Relaxed crystal structures

Rh4In3Al (P4/mmm), relaxed in r2SCAN:
{"group": "P4/mmm", "cell": {"a": 3.068, "c": 13.295}, "sites": [["Rh", "2g", 0, 0, 0.1314], ["Rh", "2g", 0, 0, 0.3912], ["In", "1c", 0.5, 0.5, 0], ["In", "2h", 0.5, 0.5, 0.2589], ["Al", "1d", 0.5, 0.5, 0.5]]}

SrInAl (C2/m), relaxed in r2SCAN:
{"group": "C2/m", "cell": {"a": 11.451, "b": 4.939, "c": 8.058, "beta": 133.8}, "sites": [["Sr", "4i", 0.0465, 0, 0.2975], ["In", "4i", 0.3314, 0, 0.2627], ["Al", "4i", 0.3467, 0, 0.9074]]}

In2AlAs3 (Cc), relaxed in r2SCAN:
{"group": "Cc", "cell": {"a": 7.29, "b": 12.646, "c": 7.285, "beta": 109.35}, "sites": [["Al", "4a", 0, 0.0803, 0], ["In", "4a", 0.0007, 0.2461, 0.5008], ["In", "4a", -0.0003, 0.4159, 0.001], ["As", "4a", 0.1424, 0.4155, 0.384], ["As", "4a", 0.1193, 0.2398, 0.883], ["As", "4a", 0.1146, 0.0741, 0.3609]]}

SrInAl (Pnma), relaxed in r2SCAN:
{"group": "Pnma", "cell": {"a": 8.06, "b": 4.949, "c": 8.226}, "sites": [["Sr", "4c", -0.001, 0.25, 0.7041], ["In", "4c", 0.3114, 0.25, 0.4105], ["Al", "4c", 0.1818, 0.25, 0.0882]]}
